Relaxed structures: amorphous Sb13As8Te79

A learned potential made each cell by melting and quenching, and DFT then relaxed it at 0 K.

A cell of the glass, with its volume free (As8Sb12Te77), relaxed in r2SCAN+rVV10:
97
Lattice="15.0617 0 0 0 15.0617 0 0 0 15.0617" pbc="T T T"
Te 1.422 9.61 0.102
Sb 4.87 9.748 0.132
Te 8.629 2.346 0.195
Te 3.419 6.035 0.237
Te 0.146 13.481 0.251
Te 12.094 11.175 0.357
Sb 6.137 3.683 0.693
Sb 11.727 0.517 1.099
Sb 10.34 4.255 1.444
Te 14.548 4.392 1.534
Sb 7.877 12.353 1.579
Te 4.537 12.087 1.825
Te 2.437 2.017 2.101
Te 13.332 8.327 2.09
Te 5.08 0.749 2.295
Te 10.677 12.62 2.302
Sb 1.629 11.229 2.37
Te 5.67 8.099 2.53
Te 14.011 14.731 2.488
Te 8.846 7.679 2.846
Te 1.536 6.232 3.209
Te 8.143 5.023 3.256
Te 7.937 14.742 3.284
Te 10.945 2.14 3.398
Te 13.757 10.525 3.724
Te 11.563 7.011 3.81
As 2.361 8.998 3.805
Te 3.487 3.658 4.16
Sb 4.999 10.363 4.299
Te 13.138 4.012 4.386
Te 7.837 10.793 4.447
As 4.772 1.39 4.865
Te 14.835 1.87 5.125
Te 5.259 6.303 5.415
Te 11.872 14.528 5.425
Te 7.09 2.369 5.538
Te 0.11 5.954 5.536
As 7.677 13.218 5.504
Te 1.328 13.85 5.47
Te 0.61 9.577 5.568
Te 5.041 13.261 5.779
Te 11.197 9.403 6.243
Te 9.944 5.321 6.325
Te 13.898 12.949 6.465
Sb 1.686 3.326 6.612
Sb 8.756 7.895 6.609
Te 5.362 8.64 6.951
Te 5.462 4.31 7.404
Te 2.266 0.524 7.563
Te 11.46 1.128 7.641
Te 10.678 11.567 8.011
As 14.066 0.738 8.147
Te 6.639 0.659 8.235
Te 11.987 6.005 8.211
Te 2.728 8.042 8.187
Te 4.627 11.845 8.333
Te 7.629 11.475 8.534
Te 14.568 3.236 8.97
Te 8.403 2.694 9.1
Te 0.046 10.593 9.134
Te 3.706 5.694 9.301
Te 15.005 7.077 9.273
Te 9.299 7.791 9.396
Te 3.378 2.169 10.132
Te 11.544 4.104 10.196
Te 7.072 9.22 10.215
Te 1.029 13.004 10.162
Te 9.801 13.958 10.483
Te 11.633 10.447 10.572
Te 13.873 14.654 10.592
Te 3.884 10.039 10.729
Te 6.399 14.611 10.876
As 0.901 2.532 11.131
As 3.768 14.824 11.258
Te 9.096 4.948 11.422
Sb 0.567 9 11.372
Te 5.861 6.214 11.844
Sb 8.287 2.111 11.926
Te 0.904 5.066 11.907
Te 10.947 1.029 11.979
As 10.229 12.023 12.245
As 7.259 11.804 12.72
Te 3.603 7.561 12.916
Te 13.137 9.182 12.906
Te 4.532 11.805 12.855
Te 1.129 11.572 13.045
Te 12.805 6.442 13.222
Te 4.982 2.851 13.273
Te 12.266 13.199 13.518
Sb 4.149 0.232 13.898
Te 10.126 6.35 13.921
Te 1.29 0.713 14.185
Te 7.676 13.971 14.261
Te 1.537 4.057 14.488
Te 6.987 6.172 14.469
Te 7.697 9.905 14.548
Te 12.786 2.88 14.81

A cell of the glass, with its volume free (As8Sb14Te81), relaxed in r2SCAN+rVV10:
103
Lattice="15.4113 0 0 0 15.4113 0 0 0 15.4113" pbc="T T T"
Te 10.458 8.879 0.042
Te 6.59 7.485 0.234
Te 2.51 6.329 0.656
Te 9.341 13.973 0.708
Sb 13.002 3.334 0.808
Te 14.352 7.903 0.781
Sb 8.877 2.63 0.895
Te 2.655 9.771 1.016
As 12.559 9.779 1.384
Sb 12.5 14.548 1.486
Sb 9.931 6.528 1.628
Te 1.219 12.393 1.607
Te 15.357 15.01 1.881
Te 0.7 2.902 2.092
Te 6.863 0.42 2.238
Te 5.774 12.048 2.191
Te 12.58 6.197 2.58
Te 11.687 1.578 2.747
Te 4.183 1.399 2.889
Te 1.055 5.499 3.43
Te 4.77 4.05 3.549
Te 5.275 9.39 3.559
Sb 10.266 11.691 3.554
Te 8.698 7.685 4.048
Te 1.279 8.477 4.025
Te 12.636 13.1 4.012
Te 7.95 3.956 4.148
Te 4.436 13.482 4.19
Te 1.956 12.193 4.258
Te 8.126 1.069 4.587
Te 10.641 4.055 4.935
As 14.185 8.652 4.866
Sb 14.317 4.47 5.048
Te 8.525 13.331 5.101
Te 4.98 7.058 5.348
As 10.705 6.706 5.433
Te 1.747 1.55 5.489
Te 10.632 9.968 5.807
Sb 5.672 10.954 6.013
Sb 3.48 3.713 6.105
Sb 12.292 0.146 6.304
Sb 2.553 7.732 6.63
Te 14.938 10.393 6.646
Te 14.097 6.732 6.688
Te 14.666 14.144 6.868
Te 3.143 10.457 7.214
Te 0.146 3.079 7.257
Te 12.417 11.499 7.259
Te 5.363 2.016 7.385
Te 10.021 14.061 7.408
Te 6.861 8.779 7.509
Te 3.621 14.61 7.461
As 9.167 2.719 7.8
Te 7.054 4.275 7.77
Te 9.476 6.572 7.823
Te 6.091 13.539 8.222
As 10.849 4.427 8.502
Te 12.556 1.572 8.917
Te 4.285 6.577 8.998
Te 8.464 10.571 8.986
Sb 0.182 0.119 9.233
Te 2.127 13.412 9.636
As 8.414 1.331 9.774
Te 14.76 5.094 9.816
Te 1.75 8.803 10.152
Te 10.668 0.065 10.325
As 2.718 4.915 10.275
Te 12.782 7.035 10.282
Te 4.906 10.77 10.798
Te 14.746 9.998 10.88
Sb 5.106 13.623 11.011
Te 10.505 4.806 11.102
Te 11.662 11.457 11.115
Te 4.991 4.07 11.206
Te 13.968 14.256 11.175
Te 6.646 7.648 11.332
Te 10.437 8.965 11.263
As 7.41 10.286 11.42
Te 8.367 3.009 11.737
Te 1.324 2.086 11.843
Te 13.999 3.218 11.897
Te 7.831 13.581 11.988
Te 1.693 6.748 12.098
Te 4.312 1.52 12.166
Te 0.309 12.362 12.163
Te 12.151 7.734 13.116
Te 8.14 6.656 13.446
Te 4.044 6.992 13.746
Te 10.892 12.346 13.673
Sb 4.001 10.418 13.856
Te 3.787 13.338 13.947
Te 14.549 5.061 14.009
Te 9.616 0.721 14.338
Te 13.158 1.03 14.261
Te 0.535 0.487 14.501
Te 0.687 9.526 14.465
Te 6.639 13.461 14.617
Te 10.681 4.361 14.753
Te 6.712 10.292 14.93
Te 6.49 3.737 15.022
Sb 1.631 3.801 14.994
Te 13.265 11.623 15.005
Te 4.511 1.773 15.128

A cell of the glass, with its volume free (As8Sb12Te77), relaxed in r2SCAN+rVV10:
97
Lattice="15.1045 0 0 0 15.1045 0 0 0 15.1045" pbc="T T T"
Te 13.597 11.395 0.064
Te 9.641 5.303 0.257
Te 2.797 13.181 0.424
Te 13.655 6.139 0.51
Te 14.335 14.242 0.591
Te 1.66 9.02 0.792
Te 14.838 2.18 0.905
Sb 10.66 7.93 0.917
Sb 11.559 14.924 1.011
Te 2.696 1.937 1.306
Te 2.436 4.766 1.731
Te 7.389 12.801 1.689
As 0.617 6.885 1.917
Te 11.352 11.443 2.008
Te 8.143 8.501 2.067
As 5.577 10.871 2.109
Te 6.043 15.079 2.428
Te 8.79 1.667 2.722
As 3.541 12.082 2.695
Te 10.618 3.84 2.818
Te 6.407 5.035 2.88
As 2.087 10.088 3.236
Te 11.723 7.249 3.425
Te 1.231 1.124 3.846
Te 13.239 10.35 3.752
Te 14.909 12.593 3.993
Te 4.776 3.221 4.205
Te 3.845 8.412 4.338
Te 9.306 12.009 4.312
Te 12.619 1.988 4.423
Te 14.269 4.437 4.452
Te 0.394 7.305 4.514
Sb 6.083 10.093 4.636
Sb 8.496 4.634 4.757
Te 10.424 14.512 4.89
Te 9.349 7.342 4.954
Te 3.296 14.742 5.014
Te 14.575 0.925 6.23
Te 6.446 6.495 6.197
Te 4.891 12.114 6.3
As 12.542 4.961 6.365
Te 10.59 10.499 6.413
Sb 13.872 13.273 6.497
Te 7.242 0.497 6.676
As 12.761 7.433 6.696
Te 2.399 10.881 6.767
Sb 5.059 3.742 7.009
Te 2.632 5.221 7.169
Te 3.417 1.203 7.326
Te 0.076 7.917 7.611
Te 8.12 10.678 7.661
Sb 9.461 14.192 7.814
Te 1.146 12.956 8.155
Te 9.082 3.256 8.332
Te 11.131 1.346 8.367
Te 13.854 3.907 8.363
Te 4.975 9.175 8.594
Sb 7.28 7.484 8.705
Te 12.918 10.746 8.874
Te 5.77 0.131 9.044
Te 11.4 7.423 8.988
Te 12.121 13.316 9.602
Te 14.738 0.358 9.847
Te 2.278 5.514 9.92
Sb 14.414 6.209 9.871
Te 10.28 4.996 10.118
Te 5.968 5.28 10.088
Te 1.837 2.195 10.232
Te 9.229 10.312 10.546
Te 8.174 14.48 10.536
Te 3.293 8.283 10.612
As 7.195 11.99 10.699
Te 14.798 10.184 10.948
Te 3.077 12.366 11.163
As 5.605 7.136 11.884
Te 8.152 3.436 12.223
Te 13.632 4.137 12.209
Sb 12.501 1.417 12.29
Te 5.147 2.923 12.349
Te 4.758 14.09 12.438
Sb 12.449 12.148 12.631
Te 14.676 14.72 12.711
Te 13.848 8.252 12.828
Te 2.369 2.115 12.98
Te 8.33 6.373 13.047
Te 10.697 9.915 13.031
Te 1.392 7.141 13.053
Te 6.637 12.149 13.257
Te 1.561 11.695 13.51
Te 10.533 14.076 13.605
Te 4.508 5.89 13.928
Sb 0.593 4.443 14.217
Te 7.523 8.98 14.437
Te 5.812 1.255 14.806
Te 8.467 2.178 14.812
Te 12.075 2.403 14.959
Te 4.691 8.506 15.029

A cell of the glass, with its volume free (As8Sb14Te81), relaxed in r2SCAN+rVV10:
103
Lattice="15.3915 0 0 0 15.3915 0 0 0 15.3915" pbc="T T T"
As 13.208 8.774 0.168
Te 4.263 10.406 0.322
Te 1.394 9.29 0.435
Te 6.97 11.894 0.546
Te 10.72 7.78 0.566
As 15.101 14.793 0.847
Te 6.184 15.239 0.788
Te 1.682 4.507 0.923
Te 5.225 5.885 0.891
Sb 9.987 11.42 0.876
As 5.108 2.207 1.32
Te 9.408 2.892 1.384
Sb 13.507 3.829 1.587
Te 7.191 7.616 1.591
Te 12.962 11.06 1.557
Te 3.407 13.606 1.708
Te 0.771 12.678 1.975
Te 9.742 13.69 2.628
Te 0.946 7.464 2.651
Te 2.841 0.592 3.009
Te 11.679 2.191 2.985
Te 12.953 6.336 3.005
Te 0.387 3.197 3.216
Te 6.848 11.566 3.407
Te 6.544 2.634 3.504
Te 10.266 5.877 3.573
Te 4.432 10.284 3.596
Te 9.344 9.752 3.741
Te 12.311 13.879 3.657
Sb 12.767 9.525 4.134
Te 4.292 6.328 4.225
Te 6.949 7.071 4.44
Te 0.271 9.494 4.427
Te 4.305 2.957 5.161
Te 14.129 1.988 5.633
Te 1.129 5.247 5.583
Te 5.819 14.189 5.645
Te 12.434 11.943 5.666
Sb 3.416 0.247 5.774
Te 9.644 0.307 5.751
Te 3.458 8.526 5.872
Te 10.299 4.48 5.972
Te 1.184 12.601 5.976
Sb 13.655 4.753 6.172
Te 9.345 10.889 6.262
As 7.228 0.779 6.66
Te 12.753 7.915 6.982
Te 6.74 9.915 7.01
Sb 9.942 7.079 7.078
Te 3.457 11.464 7.248
Te 6.541 3.752 7.338
Te 6.51 6.547 7.473
Te 1.629 7.106 7.7
Te 11.029 14.436 7.846
Te 0.085 14.114 7.971
Te 2.599 2.524 8.557
Sb 14.886 1.904 8.664
As 14.859 10.405 8.712
Te 11.94 1.498 8.762
Te 12.235 10.267 8.895
Te 13.923 4.565 8.996
Te 8.703 3.304 9.244
Te 7.596 0.405 9.279
Sb 3.674 5.583 9.345
Te 7.186 11.224 9.439
Te 10.106 5.909 9.658
Te 5.18 14.222 9.76
Te 2.91 12.054 9.879
As 15.034 12.505 10.1
Te 8.939 9.243 10.239
Sb 2.85 0.43 10.426
Sb 7.317 6.805 10.512
Te 12.421 12.793 10.485
Te 0.2 8.715 10.609
Te 4.553 8.106 10.722
Te 5.805 4.187 11.227
Te 1.866 5.084 11.483
Sb 13.006 7.994 11.495
Te 14.93 1.11 11.564
Sb 12.124 0.691 11.793
Te 11.022 3.307 11.864
Te 4.062 1.818 12.555
Te 8.214 1.244 12.808
Te 4.268 10.953 12.946
Te 7.486 12.195 12.931
As 4.01 4.938 13.056
Te 2.691 13.254 13.102
Te 8.028 6.406 13.234
Sb 5.966 14.919 13.203
As 4.483 7.376 13.305
Te 13.988 6.047 13.389
Te 12.862 10.178 13.374
Te 0.35 11.635 13.37
Te 9.569 8.724 13.568
Te 1.834 7.456 13.68
Te 10.074 12.881 13.715
Te 11.619 4.78 14.107
Te 13.81 13.721 14.199
Te 0.449 2.923 14.314
Te 12.219 0.869 14.768
Te 1.808 0.565 14.946
Te 6.614 3.738 15.024
Sb 9.428 0.311 15.279

A cell of the glass, with its volume free (As8Sb12Te77), relaxed in r2SCAN+rVV10:
97
Lattice="15.1097 0 0 0 15.1097 0 0 0 15.1097" pbc="T T T"
Te 9.501 11.033 0.111
As 4.096 1.036 0.155
Te 7.463 14.865 0.21
Te 1.78 2.466 0.336
Te 1.996 9.465 0.46
Te 13.809 4.333 0.69
Te 7.858 7.956 0.73
Sb 10.01 6.166 0.804
Sb 12.402 10.971 1.023
Sb 11.705 0.366 1.055
Te 3.15 13.952 1.265
Te 4.567 9.908 1.424
Te 5.964 4.069 1.644
Sb 3.039 5.2 1.68
Te 9.167 1.512 1.77
Te 12.05 7.872 1.885
Te 0.236 6.235 2.016
Te 0.397 11.728 2.035
Te 12.605 2.853 2.752
Te 1.53 0.678 3.129
Te 11.447 12.794 3.079
Te 3.795 7.675 3.209
Te 7.192 12.663 3.235
Sb 6.808 6.43 3.251
Te 9.369 5.01 3.383
Te 14.233 13.962 3.443
Te 5.167 14.396 4.027
Te 9.69 10.515 4.373
Te 5.993 1.973 4.591
Te 14.999 2.586 4.656
Te 3.061 5.084 4.733
Te 11.129 7.324 4.723
Te 13.198 9.364 5.075
Sb 5.519 10.669 5.063
Te 1.595 10.037 5.328
Sb 15.066 7.35 5.4
Te 7.604 8.768 5.399
As 8.732 12.775 5.444
Te 11.281 0.828 5.452
Te 12.861 5.316 5.478
Te 5.733 4.908 5.662
Te 2.412 1.977 6.039
As 13.862 0.071 6.141
Te 1.74 14.249 6.63
Te 3.74 8.898 6.943
Sb 7.447 1.318 6.995
Te 8.581 3.891 6.979
Te 13.12 12.628 7.044
Te 6.854 12.157 7.119
Sb 11.248 2.51 7.716
Te 0.885 11.463 7.856
Te 14.81 4.276 8.208
Te 0.235 7.26 8.337
Te 2.399 3.577 8.491
Te 6.196 7.571 8.55
Te 13.931 1.384 8.574
Te 9.424 6.814 8.64
As 12.577 9.547 8.668
As 11.867 5.754 8.781
Te 9.95 13.451 8.883
Te 5.497 1.977 8.989
As 2.01 0.012 9.118
Te 9.942 9.582 9.083
Te 3.283 10.564 9.167
Te 4.585 14.519 9.472
Te 9.673 0.97 9.616
Sb 12.829 13.467 9.729
As 13.212 7.49 9.917
Te 6.713 10.075 10.087
Te 2.74 6.258 10.379
Te 0.936 13.081 10.38
Te 5.508 5.691 10.511
Te 11.729 4.149 10.916
Te 13.059 10.86 10.91
Te 0.594 2.358 11.36
Te 9.016 4.359 11.548
Te 7.823 12.653 11.459
Sb 9.882 10.152 12.257
Te 0.95 7.406 12.368
Te 7.478 8.635 12.357
Te 4.035 0.269 12.699
Te 14.337 0.41 12.693
Te 11.025 7.54 12.769
Sb 7.668 1.418 12.859
Te 5.415 3.145 12.934
Te 1.627 10.053 12.86
Te 3.847 12.583 12.851
Te 2.052 4.094 13.127
Te 12.062 1.858 13.674
Te 6.38 12.112 13.82
Te 12.93 12.701 13.867
Te 3.963 6.537 14.246
Te 10.222 13.682 14.198
Te 9.24 3.297 14.284
Te 13.246 8.161 14.274
As 6.256 5.287 14.444
Te 0.612 13.611 15.016

A cell of the glass, with its volume free (As8Sb14Te81), relaxed in r2SCAN+rVV10:
103
Lattice="15.3753 0 0 0 15.3753 0 0 0 15.3753" pbc="T T T"
As 13.86 15.061 0.328
As 4.756 0.097 0.508
Te 11.249 12.756 0.549
Te 0.258 13.162 0.657
Te 8.928 5.472 0.78
Te 3.147 10.722 0.763
Te 9.998 10.217 0.869
Te 7.095 11.365 0.899
Te 14.968 1.813 1.474
As 12.994 6.778 1.495
Te 10.013 1.248 1.555
Te 10.905 3.879 1.83
Te 6.655 3.247 2.222
Te 4.894 12.538 2.258
As 3.699 1.275 2.422
Te 15.065 8 2.528
Te 4.519 7.219 2.766
Te 12.267 0.637 3.138
Te 7.101 8.28 3.165
Te 7.174 14.6 3.297
Te 2.822 9.338 3.542
Te 11.743 10.107 3.625
Te 11.712 13.004 3.588
Te 2.583 14.561 3.596
Te 2.061 5.161 3.743
As 5.729 1.364 3.809
Te 14.824 4.22 4.254
Te 0.378 11.624 4.534
Sb 5.528 10.41 4.731
Te 11.482 6.706 4.899
Te 8.527 3.644 4.97
Sb 11.378 3.893 5.225
Sb 14.357 6.996 5.162
As 1.43 0.941 5.273
Te 8.353 11.413 5.315
Te 3.653 3.747 5.483
Te 14.457 15.005 5.556
Te 7.307 6.769 5.8
Te 13.425 10.132 5.875
Sb 7.141 13.805 6.192
Te 1.918 8.201 6.48
Te 11.478 13.13 6.478
Te 3.904 12.184 6.586
Te 9.629 15.145 6.705
Te 5.706 8.701 7.129
Sb 1.354 10.958 7.068
Te 13.221 1.556 7.169
Te 4.887 1.079 7.62
Te 7.869 2.992 7.584
Sb 0.64 3.437 7.617
Te 11.4 8.652 7.615
Te 2.226 0.002 7.664
Te 11.108 4.811 7.97
Te 3.115 4.815 8.067
Sb 8.239 10.163 8.11
Te 14.38 5.71 8.332
Te 6.65 5.401 8.378
As 1.023 7.313 8.874
Te 14.705 13.354 9.019
Te 7.084 12.544 9.18
Te 11.094 10.9 9.296
Sb 4.449 11.442 9.505
Te 14.708 9.255 9.601
Sb 13.491 0.491 9.817
Sb 9.083 6.382 9.843
Te 5.169 2.3 10.124
Te 0.903 2.106 10.174
Te 11.915 3.335 10.235
Te 10.764 14.618 10.155
Te 4.626 7.659 10.497
Te 3.474 13.92 10.513
Te 9.333 1.817 10.865
Te 7.899 8.774 11.011
Te 1.547 10.282 10.951
Te 11.786 7.021 11.12
Te 2.385 5.727 11.396
Sb 0.835 13.005 11.389
Te 6.683 0.525 11.6
Te 15.273 4.222 11.719
Sb 10.613 9.513 11.799
Te 8.279 4.594 11.934
Te 5.412 10.997 12.502
Te 13.333 11.578 12.53
Te 8.893 12.581 12.602
As 4.293 8.622 12.888
Sb 11.475 13.823 12.933
Te 4.079 4.055 12.958
Te 14.288 0.269 13.102
Te 14.557 7.476 13.065
Te 12.562 2.454 13.443
Te 10.15 6.055 13.595
Te 10.027 1.395 13.825
Te 3.333 12.358 13.763
Te 6.229 7.467 14.227
Te 2.701 0.379 14.272
Te 0.697 9.249 14.683
Te 7.532 13.68 14.71
Te 14.227 5.447 14.949
Te 6.26 2.134 15.042
Te 11.925 8.425 15.03
Te 1.57 2.757 15.052
Te 4.262 5.813 15.168
Sb 13.844 11.051 15.314
